Relaxed crystal structures

Y2O3 (P-3m1), relaxed in r2SCAN:
{"group": "P-3m1", "cell": {"a": 3.656, "c": 5.847}, "sites": [["Y", "2d", "1/3", "2/3", 0.2492], ["O", "2d", "1/3", "2/3", 0.6467], ["O", "1a", 0, 0, 0]]}

Y2O3 (P42/nmc), relaxed in r2SCAN:
{"group": "P4_2/nmc", "origin": 1, "cell": {"a": 3.851, "c": 10.36}, "sites": [["Y", "4d", 0, 0.5, 0.1376], ["O", "2a", 0, 0, 0], ["O", "4c", 0, 0, 0.2779]]}

Y2O3 (Pnma), relaxed in r2SCAN:
{"group": "Pnma", "cell": {"a": 5.975, "b": 3.315, "c": 12.927}, "sites": [["Y", "4c", 0.1822, 0.25, 0.198], ["Y", "4c", 0.7594, 0.25, 0.5508], ["O", "4c", 0.0256, 0.25, 0.3916], ["O", "4c", 0.1287, 0.25, 0.7807], ["O", "4c", 0.8614, 0.25, 0.9369]]}

Y2O3 (Pn-3m), relaxed in r2SCAN:
{"group": "Pn-3m", "origin": 1, "cell": {"a": 5.319}, "sites": [["Y", "4b", 0.25, 0.25, 0.25], ["O", "6d", 0, 0.5, 0.5]]}

YBiO3 (P4/nmm), relaxed in r2SCAN:
{"group": "P4/nmm", "origin": 1, "cell": {"a": 3.868, "c": 10.694}, "sites": [["Y", "2c", 0, 0.5, 0.1069], ["Bi", "2c", 0, 0.5, 0.6458], ["O", "2a", 0, 0, 0], ["O", "4f", 0, 0, 0.2627]]}
